Relaxed structures from a DFT study of Hf on Ru's site at the I2 stacking fault on (0001) in Ru (P63/mmc)

They can include metastable forms and reference structures, such as a clean host or a free molecule. Learned potentials proposed many of the starting structures, and made any amorphous part.

A guest at one site (HfRu143), relaxed in r2SCAN:
144
Lattice="8.1128 -4.6839 0 0 9.3679 0 -1.3521 -0.7807 25.6536" pbc="T T T"
Ru 6.763 -3.902 2.081
Ru 2.705 -1.56 2.079
Ru 5.411 -1.561 2.081
Ru 1.353 0.781 2.095
Ru 4.057 0.782 2.081
Ru 6.762 0.782 2.083
Ru 0.001 3.123 2.079
Ru 2.706 3.123 2.081
Ru 5.409 3.123 2.08
Ru 1.354 5.466 2.081
Ru 4.058 5.465 2.083
Ru 0.002 7.808 2.081
Ru 4.062 -2.342 4.21
Ru 6.765 -2.339 4.219
Ru 0.003 0.002 4.214
Ru 2.709 0.002 4.214
Ru 5.416 0.002 4.21
Ru 1.356 2.345 4.214
Ru 4.06 2.344 4.22
Ru 6.762 2.342 4.21
Ru 0.003 4.689 4.21
Ru 2.709 4.689 4.21
Ru 5.409 4.685 4.21
Ru 1.356 7.028 4.219
Ru 6.756 -3.897 6.336
Ru 2.703 -1.57 6.337
Ru 4.063 0.786 6.339
Ru -0.008 3.125 6.337
Ru 2.713 3.126 6.339
Ru 0.003 7.799 6.336
Ru 5.414 -1.564 6.358
Ru 1.353 0.781 6.358
Ru 6.762 0.781 6.351
Ru 5.404 3.12 6.357
Ru 1.353 5.471 6.358
Ru 4.057 5.466 6.351
Ru -0.017 -0.01 8.427
Ru 2.724 -0.009 8.431
Ru 1.354 2.364 8.431
Ru 4.061 -2.341 8.459
Ru 6.778 -2.35 8.481
Ru 5.412 0 8.459
Ru 4.045 2.335 8.478
Ru 6.762 2.344 8.458
Ru 0.003 4.687 8.459
Ru 2.706 4.687 8.459
Ru 5.411 4.684 8.458
Ru 1.354 7.045 8.481
Ru 6.672 -3.917 10.612
Ru 2.746 -1.63 10.612
Ru 5.399 -1.564 10.598
Ru 4.126 0.766 10.611
Ru 6.749 0.775 10.601
Ru 5.402 3.119 10.598
Ru -0.039 3.193 10.612
Ru 2.726 3.191 10.611
Ru 1.345 5.457 10.598
Ru 4.046 5.457 10.601
Ru -0.056 7.737 10.612
Hf 1.34 0.774 10.675
Ru 5.441 -3.103 12.845
Ru 4.038 -0.762 12.825
Ru 6.768 -0.801 12.843
Ru 5.394 1.581 12.841
Ru 1.359 3.878 12.825
Ru 4.066 3.881 12.841
Ru 6.795 3.923 12.827
Ru 0.033 6.263 12.845
Ru 2.69 6.262 12.843
Ru 1.364 -0.842 12.904
Ru -0.047 1.602 12.904
Ru 2.763 1.595 12.898
Ru 4.052 -2.343 14.977
Ru 6.746 -2.337 14.993
Ru -0.005 -0.003 14.986
Ru 2.707 -0.002 14.987
Ru 5.404 0.002 14.978
Ru 1.351 2.345 14.987
Ru 4.064 2.347 14.992
Ru 6.762 2.341 14.977
Ru -0.003 4.68 14.977
Ru 2.704 4.68 14.978
Ru 5.408 4.686 14.977
Ru 1.349 7.011 14.993
Ru 5.404 -3.124 17.092
Ru 1.351 -0.78 17.097
Ru 4.057 -0.781 17.086
Ru 6.758 -0.777 17.091
Ru 0 1.56 17.097
Ru 2.703 1.56 17.1
Ru 5.412 1.561 17.09
Ru 1.352 3.904 17.086
Ru 4.058 3.906 17.09
Ru 6.76 3.903 17.085
Ru -0.003 6.242 17.092
Ru 2.706 6.241 17.091
Ru 4.053 -2.344 19.229
Ru 6.755 -2.344 19.225
Ru -0.006 -0.003 19.23
Ru 2.702 -0.003 19.228
Ru 5.405 -0.002 19.23
Ru 1.348 2.342 19.228
Ru 4.053 2.34 19.224
Ru 6.757 2.341 19.229
Ru -0.003 4.682 19.229
Ru 2.701 4.682 19.23
Ru 5.406 4.681 19.229
Ru 1.348 7.022 19.225
Ru 5.407 -3.123 21.361
Ru 1.351 -0.782 21.359
Ru 4.055 -0.782 21.356
Ru 6.759 -0.782 21.358
Ru -0.001 1.561 21.359
Ru 2.704 1.561 21.361
Ru 5.406 1.56 21.358
Ru 1.351 3.903 21.356
Ru 4.054 3.902 21.358
Ru 6.76 3.903 21.358
Ru -0.001 6.244 21.361
Ru 2.702 6.244 21.358
Ru 4.054 -2.343 23.485
Ru 6.758 -2.343 23.482
Ru -0.002 -0.001 23.484
Ru 2.703 -0.001 23.483
Ru 5.405 -0.001 23.487
Ru 1.35 2.341 23.483
Ru 4.054 2.341 23.483
Ru 6.759 2.34 23.484
Ru -0.002 4.683 23.485
Ru 2.701 4.682 23.487
Ru 5.406 4.683 23.484
Ru 1.35 7.024 23.482
Ru 5.412 -3.121 25.612
Ru -1.349 -0.779 25.606
Ru 1.353 -0.779 25.607
Ru 4.059 -0.779 25.609
Ru 6.762 -0.779 25.61
Ru 0.002 1.561 25.607
Ru 2.706 1.562 25.612
Ru 5.411 1.562 25.61
Ru 1.355 3.904 25.609
Ru 4.059 3.905 25.61
Ru 0.003 6.248 25.612
Ru 2.706 6.246 25.61

A guest at one site (HfRu143), relaxed in r2SCAN:
144
Lattice="8.1128 -4.6839 0 0 9.3679 0 -1.3521 -0.7807 25.6536" pbc="T T T"
Ru 6.762 -3.902 2.083
Ru 2.705 -1.559 2.082
Ru 5.409 -1.559 2.075
Ru 1.355 0.782 2.083
Ru 4.06 0.783 2.075
Ru 6.762 0.78 2.074
Ru 0.002 3.122 2.082
Ru 2.708 3.125 2.075
Ru 5.412 3.125 2.082
Ru 1.355 5.464 2.075
Ru 4.057 5.466 2.074
Ru 0.002 7.807 2.083
Ru 4.059 -2.338 4.215
Ru 6.769 -2.326 4.198
Ru 0.004 0.002 4.23
Ru 2.719 -0.006 4.198
Ru 5.413 0.003 4.21
Ru 4.062 2.345 4.215
Ru 6.752 2.34 4.199
Ru 1.354 2.358 4.198
Ru 0.005 4.684 4.215
Ru 2.709 4.687 4.21
Ru 5.402 4.678 4.199
Ru 1.37 7.025 4.198
Ru 6.741 -3.889 6.308
Ru 5.405 -1.559 6.348
Ru 1.376 0.795 6.308
Ru 4.06 0.784 6.348
Ru 6.762 0.777 6.348
Ru 2.709 3.124 6.348
Ru 1.353 5.461 6.348
Ru 4.054 5.468 6.348
Ru 0.002 7.782 6.308
Ru 2.696 -1.557 6.357
Ru 0 3.114 6.357
Ru 5.418 3.128 6.358
Ru 4.059 -2.34 8.468
Ru 6.75 -2.302 8.472
Hf 0.004 0.002 8.529
Ru 2.748 -0.007 8.472
Ru 5.411 0.002 8.476
Ru 4.058 2.343 8.467
Ru 6.737 2.314 8.473
Ru 1.368 2.384 8.472
Ru 0.003 4.685 8.468
Ru 2.707 4.685 8.476
Ru 5.372 4.678 8.473
Ru 1.381 6.996 8.472
Ru 2.677 -1.56 10.6
Ru 5.389 -1.577 10.613
Ru 4.043 0.793 10.613
Ru 6.768 0.77 10.614
Ru -0.013 3.098 10.6
Ru 2.709 3.105 10.613
Ru 5.413 3.125 10.601
Ru 1.329 5.455 10.613
Ru 4.051 5.476 10.614
Ru 6.685 -3.87 10.695
Ru 1.411 0.815 10.7
Ru -0.009 7.724 10.695
Ru 5.406 -3.112 12.849
Ru 1.351 -0.771 12.844
Ru 0.007 1.556 12.844
Ru 2.719 1.57 12.844
Ru 6.778 3.913 12.845
Ru 0.008 6.237 12.849
Ru 4.072 -0.77 12.852
Ru 6.762 -0.773 12.85
Ru 5.42 1.558 12.852
Ru 1.369 3.912 12.852
Ru 4.06 3.915 12.852
Ru 2.712 6.242 12.85
Ru 4.049 -2.34 14.978
Ru 6.756 -2.343 14.985
Ru -0.003 -0.001 14.982
Ru 2.703 -0.001 14.984
Ru 5.406 -0.002 14.974
Ru 1.351 2.342 14.984
Ru 4.058 2.343 14.978
Ru 6.758 2.339 14.984
Ru -0.002 4.677 14.978
Ru 2.701 4.682 14.974
Ru 5.405 4.683 14.984
Ru 1.349 7.022 14.985
Ru 5.406 -3.123 17.088
Ru 1.352 -0.782 17.09
Ru 4.055 -0.78 17.093
Ru 6.758 -0.781 17.092
Ru -0.002 1.562 17.09
Ru 2.704 1.561 17.086
Ru 5.408 1.56 17.091
Ru 1.352 3.902 17.093
Ru 4.055 3.903 17.091
Ru 6.758 3.902 17.09
Ru -0.001 6.243 17.088
Ru 2.703 6.243 17.092
Ru 4.052 -2.344 19.223
Ru 6.756 -2.346 19.227
Ru -0.005 -0.003 19.224
Ru 2.699 -0.002 19.224
Ru 5.404 -0.003 19.221
Ru 1.348 2.338 19.224
Ru 4.053 2.34 19.225
Ru 6.757 2.34 19.227
Ru -0.004 4.68 19.223
Ru 2.699 4.681 19.221
Ru 5.405 4.682 19.227
Ru 1.346 7.024 19.227
Ru 5.406 -3.122 21.354
Ru 1.351 -0.782 21.355
Ru 4.055 -0.781 21.356
Ru 6.759 -0.782 21.354
Ru -0.002 1.561 21.355
Ru 2.703 1.561 21.353
Ru 5.406 1.56 21.355
Ru 1.351 3.902 21.356
Ru 4.054 3.902 21.355
Ru 6.76 3.903 21.358
Ru 0 6.243 21.354
Ru 2.702 6.244 21.354
Ru 4.054 -2.343 23.48
Ru 6.758 -2.344 23.482
Ru -0.003 -0.002 23.479
Ru 2.702 -0.001 23.481
Ru 5.407 -0.002 23.479
Ru 1.351 2.341 23.481
Ru 4.055 2.341 23.481
Ru 6.759 2.342 23.479
Ru -0.002 4.683 23.48
Ru 2.702 4.683 23.479
Ru 5.408 4.683 23.479
Ru 1.349 7.024 23.482
Ru 2.706 -3.121 25.605
Ru 5.412 -3.121 25.604
Ru -1.349 -0.779 25.618
Ru 1.354 -0.78 25.604
Ru 4.059 -0.779 25.607
Ru 0.001 1.562 25.604
Ru 2.707 1.563 25.604
Ru 5.411 1.564 25.604
Ru -1.35 3.904 25.605
Ru 1.355 3.905 25.607
Ru 4.06 3.904 25.604
Ru 0.003 6.248 25.604

A guest at one site (HfRu143), relaxed in r2SCAN:
144
Lattice="8.1128 -4.6839 0 0 9.3679 0 -1.3521 -0.7807 25.6536" pbc="T T T"
Ru 6.752 -3.892 2.065
Ru 2.702 -1.574 2.064
Ru 5.411 -1.561 2.078
Ru 1.354 0.782 2.095
Ru 4.069 0.791 2.065
Ru 6.762 0.782 2.076
Ru -0.012 3.127 2.064
Ru 2.72 3.128 2.065
Ru 5.409 3.123 2.077
Ru 1.354 5.467 2.078
Ru 4.058 5.465 2.076
Ru 0.005 7.794 2.065
Ru 4.065 -2.339 4.21
Ru 6.772 -2.342 4.222
Ru -0.026 -0.015 4.161
Ru 2.738 -0.016 4.163
Ru 5.414 -0.001 4.21
Ru 4.055 2.341 4.222
Ru 6.76 2.346 4.209
Ru 1.355 2.379 4.163
Ru 0.007 4.69 4.21
Ru 2.706 4.689 4.21
Ru 5.412 4.682 4.209
Ru 1.357 7.035 4.222
Ru 6.716 -3.895 6.361
Ru 2.721 -1.604 6.362
Ru 5.408 -1.561 6.363
Hf 1.353 0.781 6.358
Ru 4.102 0.789 6.362
Ru 6.761 0.781 6.365
Ru 5.41 3.123 6.364
Ru -0.029 3.158 6.362
Ru 2.734 3.158 6.362
Ru 1.352 5.464 6.363
Ru 4.057 5.465 6.365
Ru -0.015 7.764 6.361
Ru 4.064 -2.341 8.487
Ru 6.771 -2.345 8.477
Ru -0.025 -0.014 8.53
Ru 2.732 -0.014 8.529
Ru 5.413 -0.004 8.488
Ru 4.052 2.339 8.478
Ru 6.758 2.344 8.487
Ru 1.354 2.373 8.529
Ru 0.005 4.69 8.487
Ru 2.703 4.69 8.488
Ru 5.409 4.681 8.487
Ru 1.355 7.036 8.477
Ru 6.737 -3.908 10.637
Ru 2.7 -1.581 10.637
Ru 5.4 -1.566 10.613
Ru 1.342 0.775 10.59
Ru 4.064 0.776 10.638
Ru 6.75 0.774 10.62
Ru -0.019 3.129 10.637
Ru 2.704 3.131 10.638
Ru 5.4 3.118 10.615
Ru 1.344 5.459 10.613
Ru 4.046 5.459 10.62
Ru -0.016 7.788 10.637
Ru 5.42 -3.119 12.848
Ru 4.062 -0.774 12.845
Ru 6.773 -0.775 12.847
Ru 5.414 1.564 12.846
Ru 1.361 3.905 12.845
Ru 4.062 3.907 12.846
Ru 6.776 3.912 12.845
Ru 0.009 6.253 12.848
Ru 2.715 6.253 12.847
Ru 1.361 -0.78 12.852
Ru 0.005 1.569 12.852
Ru 2.718 1.569 12.854
Ru 4.054 -2.343 14.979
Ru 6.758 -2.343 14.977
Ru -0.002 -0.001 14.979
Ru 2.702 -0.001 14.977
Ru 5.407 -0.001 14.979
Ru 1.35 2.341 14.977
Ru 4.055 2.341 14.977
Ru 6.759 2.34 14.979
Ru -0.002 4.682 14.979
Ru 2.703 4.683 14.979
Ru 5.406 4.683 14.979
Ru 1.35 7.024 14.977
Ru 5.408 -3.123 17.088
Ru 1.351 -0.781 17.087
Ru 4.056 -0.781 17.086
Ru 6.759 -0.78 17.086
Ru -0.001 1.561 17.087
Ru 2.703 1.561 17.088
Ru 5.409 1.56 17.086
Ru 1.352 3.903 17.086
Ru 4.055 3.904 17.086
Ru 6.76 3.903 17.086
Ru -0.001 6.245 17.088
Ru 2.704 6.244 17.086
Ru 4.052 -2.343 19.221
Ru 6.756 -2.344 19.22
Ru -0.005 -0.003 19.225
Ru 2.7 -0.002 19.221
Ru 5.404 -0.003 19.222
Ru 1.349 2.34 19.221
Ru 4.053 2.34 19.219
Ru 6.757 2.34 19.221
Ru -0.003 4.681 19.221
Ru 2.699 4.681 19.222
Ru 5.405 4.682 19.221
Ru 1.348 7.023 19.22
Ru 5.407 -3.123 21.351
Ru 1.35 -0.781 21.351
Ru 4.055 -0.782 21.351
Ru 6.759 -0.781 21.35
Ru -0.002 1.56 21.351
Ru 2.703 1.561 21.352
Ru 5.407 1.561 21.35
Ru 1.351 3.902 21.351
Ru 4.055 3.903 21.35
Ru 6.76 3.903 21.351
Ru -0.002 6.244 21.351
Ru 2.703 6.244 21.35
Ru 4.054 -2.343 23.475
Ru 6.757 -2.344 23.474
Ru -0.002 -0.001 23.486
Ru 2.701 0 23.475
Ru 5.407 -0.001 23.477
Ru 1.351 2.339 23.475
Ru 4.054 2.34 23.475
Ru 6.76 2.341 23.475
Ru -0.002 4.683 23.475
Ru 2.702 4.683 23.477
Ru 5.408 4.684 23.475
Ru 1.348 7.024 23.474
Ru 5.411 -3.121 25.605
Ru 1.356 -0.78 25.605
Ru 4.06 -0.78 25.6
Ru 6.763 -0.777 25.599
Ru 0.002 1.564 25.605
Ru 2.706 1.562 25.604
Ru 5.409 1.562 25.599
Ru 1.355 3.906 25.6
Ru 4.057 3.904 25.599
Ru 6.762 3.904 25.605
Ru 0.002 6.247 25.605
Ru 2.708 6.245 25.599

A guest at one site (HfRu143), relaxed in r2SCAN:
144
Lattice="8.1128 -4.6839 0 0 9.3679 0 -1.3521 -0.7807 25.6536" pbc="T T T"
Ru 6.717 -3.895 2.088
Ru 2.722 -1.604 2.089
Ru 5.408 -1.56 2.088
Hf 1.354 0.782 2.095
Ru 4.103 0.789 2.089
Ru 6.762 0.782 2.089
Ru 5.412 3.124 2.088
Ru -0.028 3.159 2.089
Ru 2.735 3.158 2.089
Ru 1.353 5.463 2.088
Ru 4.058 5.465 2.089
Ru -0.014 7.764 2.088
Ru 4.065 -2.339 4.236
Ru 6.772 -2.343 4.223
Ru 5.414 -0.002 4.237
Ru 4.054 2.341 4.224
Ru 6.761 2.346 4.237
Ru 0.007 4.69 4.236
Ru 2.706 4.689 4.237
Ru 5.412 4.682 4.237
Ru 1.357 7.037 4.223
Ru -0.026 -0.015 4.285
Ru 2.737 -0.016 4.283
Ru 1.355 2.378 4.283
Ru 6.752 -3.893 6.386
Ru 2.701 -1.574 6.388
Ru 5.411 -1.562 6.371
Ru 1.353 0.781 6.358
Ru 4.067 0.791 6.386
Ru 6.761 0.781 6.376
Ru -0.013 3.126 6.388
Ru 2.718 3.126 6.386
Ru 5.408 3.122 6.372
Ru 1.353 5.467 6.371
Ru 4.057 5.465 6.376
Ru 0.004 7.794 6.386
Ru 4.061 -2.342 8.488
Ru 6.763 -2.341 8.483
Ru 0.002 0.001 8.482
Ru 2.707 0.001 8.483
Ru 5.412 0 8.488
Ru 1.354 2.343 8.483
Ru 4.058 2.343 8.485
Ru 6.761 2.342 8.488
Ru 0.002 4.688 8.488
Ru 2.706 4.688 8.488
Ru 5.409 4.684 8.488
Ru 1.354 7.028 8.483
Ru 6.753 -3.911 10.619
Ru 2.696 -1.567 10.62
Ru 5.397 -1.564 10.619
Ru 1.341 0.774 10.6
Ru 4.048 0.772 10.619
Ru 6.75 0.775 10.614
Ru -0.009 3.118 10.62
Ru 2.693 3.12 10.619
Ru 5.401 3.118 10.621
Ru 1.344 5.456 10.619
Ru 4.046 5.459 10.614
Ru -0.011 7.803 10.619
Ru 5.421 -3.116 12.844
Ru 1.364 -0.779 12.842
Ru 4.065 -0.777 12.836
Ru 6.772 -0.779 12.839
Ru 0.007 1.571 12.842
Ru 2.715 1.568 12.843
Ru 5.414 1.57 12.839
Ru 1.359 3.909 12.836
Ru 4.066 3.904 12.839
Ru 6.769 3.908 12.838
Ru 0.012 6.253 12.844
Ru 2.711 6.254 12.839
Ru 4.054 -2.343 14.97
Ru 6.759 -2.344 14.969
Ru -0.002 -0.001 14.971
Ru 2.702 -0.001 14.97
Ru 5.406 -0.001 14.97
Ru 1.35 2.34 14.97
Ru 4.054 2.341 14.969
Ru 6.759 2.34 14.969
Ru -0.002 4.683 14.97
Ru 2.702 4.682 14.97
Ru 5.407 4.684 14.969
Ru 1.35 7.025 14.969
Ru 5.408 -3.124 17.079
Ru 1.35 -0.78 17.078
Ru 4.056 -0.781 17.077
Ru 6.759 -0.781 17.078
Ru -0.001 1.559 17.078
Ru 2.703 1.561 17.08
Ru 5.409 1.56 17.078
Ru 1.352 3.903 17.077
Ru 4.056 3.904 17.078
Ru 6.761 3.904 17.076
Ru -0.001 6.245 17.079
Ru 2.703 6.244 17.078
Ru 4.053 -2.344 19.211
Ru 6.756 -2.345 19.211
Ru -0.004 -0.002 19.227
Ru 2.7 -0.001 19.212
Ru 5.405 -0.002 19.214
Ru 1.349 2.338 19.212
Ru 4.052 2.339 19.21
Ru 6.758 2.34 19.212
Ru -0.004 4.682 19.211
Ru 2.701 4.682 19.214
Ru 5.406 4.683 19.212
Ru 1.347 7.023 19.211
Ru 5.407 -3.124 21.347
Ru 1.352 -0.782 21.347
Ru 4.058 -0.782 21.34
Ru 6.758 -0.779 21.341
Ru -0.001 1.562 21.347
Ru 2.703 1.561 21.347
Ru 5.406 1.559 21.341
Ru 1.352 3.905 21.34
Ru 4.053 3.902 21.341
Ru 6.758 3.902 21.347
Ru -0.002 6.244 21.347
Ru 2.705 6.242 21.341
Ru 4.056 -2.344 23.476
Ru 6.744 -2.34 23.458
Ru -0.002 -0.001 23.486
Ru 2.712 0.009 23.46
Ru 5.406 -0.002 23.472
Ru 1.364 2.345 23.46
Ru 4.053 2.34 23.475
Ru 6.763 2.327 23.46
Ru -0.002 4.684 23.476
Ru 2.702 4.683 23.472
Ru 5.396 4.693 23.46
Ru 1.346 7.011 23.458
Ru 2.711 -3.121 25.599
Ru 5.419 -3.125 25.612
Ru 1.381 -0.796 25.555
Ru 4.06 -0.783 25.599
Ru 0.001 1.594 25.555
Ru 2.7 1.559 25.612
Ru 5.407 1.563 25.599
Ru -1.348 3.908 25.599
Ru 1.352 3.908 25.599
Ru 4.057 3.901 25.599
Ru 6.735 3.889 25.554
Ru 0.003 6.255 25.612

A guest at one site (HfRu143), relaxed in r2SCAN:
144
Lattice="8.1128 -4.6839 0 0 9.3679 0 -1.3521 -0.7807 25.6536" pbc="T T T"
Ru 6.733 -3.885 2.149
Ru 2.699 -1.558 2.09
Ru 5.406 -1.561 2.103
Ru 4.059 0.786 2.103
Ru 6.765 0.778 2.102
Ru 0 3.116 2.09
Ru 2.71 3.122 2.103
Ru 5.415 3.127 2.089
Ru 1.351 5.462 2.103
Ru 4.057 5.469 2.102
Ru 0.002 7.773 2.149
Ru 1.383 0.798 2.15
Ru 4.059 -2.339 4.232
Ru 6.769 -2.325 4.249
Ru 0.003 0.002 4.217
Ru 2.719 -0.008 4.248
Ru 5.413 0.002 4.236
Ru 4.062 2.345 4.233
Ru 6.75 2.34 4.247
Ru 1.352 2.359 4.248
Ru 0.004 4.684 4.232
Ru 2.708 4.686 4.236
Ru 5.401 4.676 4.247
Ru 1.371 7.024 4.249
Ru 6.76 -3.902 6.37
Ru 2.705 -1.56 6.37
Ru 5.407 -1.559 6.376
Ru 1.353 0.781 6.371
Ru 4.06 0.782 6.376
Ru 6.76 0.779 6.376
Ru 0.001 3.122 6.37
Ru 2.707 3.125 6.376
Ru 5.41 3.123 6.37
Ru 1.354 5.462 6.376
Ru 4.054 5.465 6.376
Ru 0.001 7.806 6.37
Ru 4.058 -2.341 8.483
Ru 6.764 -2.34 8.484
Ru 0.002 0.001 8.473
Ru 2.706 0 8.484
Ru 5.41 0.001 8.482
Ru 1.353 2.343 8.484
Ru 4.06 2.344 8.484
Ru 6.762 2.344 8.483
Ru 0.002 4.684 8.483
Ru 2.706 4.685 8.482
Ru 5.411 4.684 8.483
Ru 1.356 7.028 8.484
Ru 6.749 -3.906 10.612
Ru 2.693 -1.567 10.611
Ru 5.399 -1.568 10.612
Ru 1.344 0.776 10.613
Ru 4.047 0.777 10.612
Ru 6.753 0.776 10.613
Ru -0.01 3.116 10.611
Ru 2.696 3.116 10.612
Ru 5.399 3.117 10.611
Ru 1.342 5.46 10.612
Ru 4.049 5.46 10.613
Ru -0.008 7.798 10.612
Ru 5.417 -3.116 12.835
Ru 1.361 -0.775 12.835
Ru 4.068 -0.774 12.838
Ru 6.769 -0.773 12.836
Ru 0.009 1.566 12.835
Ru 2.711 1.565 12.833
Ru 5.418 1.565 12.836
Ru 1.364 3.91 12.838
Ru 4.064 3.91 12.836
Ru 6.773 3.91 12.841
Ru 0.01 6.249 12.835
Ru 2.715 6.248 12.836
Ru 4.054 -2.342 14.965
Ru 6.759 -2.343 14.967
Ru -0.003 -0.002 14.966
Ru 2.702 -0.001 14.966
Ru 5.407 -0.001 14.965
Ru 1.35 2.341 14.966
Ru 4.055 2.341 14.966
Ru 6.759 2.342 14.965
Ru -0.002 4.682 14.965
Ru 2.703 4.683 14.965
Ru 5.408 4.682 14.965
Ru 1.35 7.025 14.967
Ru 5.408 -3.123 17.072
Ru 1.351 -0.782 17.073
Ru 4.056 -0.781 17.075
Ru 6.76 -0.782 17.073
Ru -0.002 1.561 17.073
Ru 2.704 1.561 17.072
Ru 5.408 1.562 17.073
Ru 1.352 3.903 17.075
Ru 4.057 3.902 17.073
Ru 6.76 3.903 17.087
Ru 0 6.245 17.072
Ru 2.703 6.245 17.073
Ru 4.051 -2.343 19.207
Ru 6.757 -2.346 19.214
Ru -0.003 -0.002 19.214
Ru 2.702 -0.002 19.207
Ru 5.404 -0.004 19.207
Ru 1.35 2.341 19.207
Ru 4.054 2.34 19.213
Ru 6.757 2.338 19.214
Ru -0.003 4.679 19.207
Ru 2.699 4.682 19.207
Ru 5.403 4.682 19.214
Ru 1.347 7.024 19.214
Ru 5.41 -3.109 21.33
Ru 1.362 -0.791 21.331
Ru 4.055 -0.781 21.341
Ru 6.759 -0.783 21.346
Ru -0.004 1.575 21.331
Ru 2.704 1.561 21.346
Ru 5.393 1.555 21.332
Ru 1.351 3.902 21.341
Ru 4.044 3.893 21.332
Ru 0.012 6.239 21.33
Ru 2.702 6.245 21.346
Ru 6.759 3.902 21.359
Ru 0.025 0.014 23.423
Ru 6.76 2.309 23.425
Ru 5.379 4.7 23.425
Ru 6.757 -2.352 23.483
Ru 4.05 -2.344 23.471
Ru 2.703 0.002 23.471
Ru 5.408 -0.005 23.471
Ru 1.353 2.34 23.471
Ru 4.06 2.344 23.483
Ru -0.005 4.679 23.471
Ru 2.7 4.686 23.471
Ru 1.342 7.028 23.483
Ru 2.709 -3.122 25.613
Ru 5.396 -3.078 25.613
Hf -1.35 -0.78 25.619
Ru 1.399 -0.788 25.613
Ru 4.058 -0.779 25.613
Ru 5.382 1.528 25.613
Ru 0.017 1.605 25.613
Ru 2.705 1.562 25.613
Ru -1.349 3.907 25.613
Ru 1.354 3.904 25.613
Ru 4.015 3.897 25.613
Ru 0.032 6.212 25.613
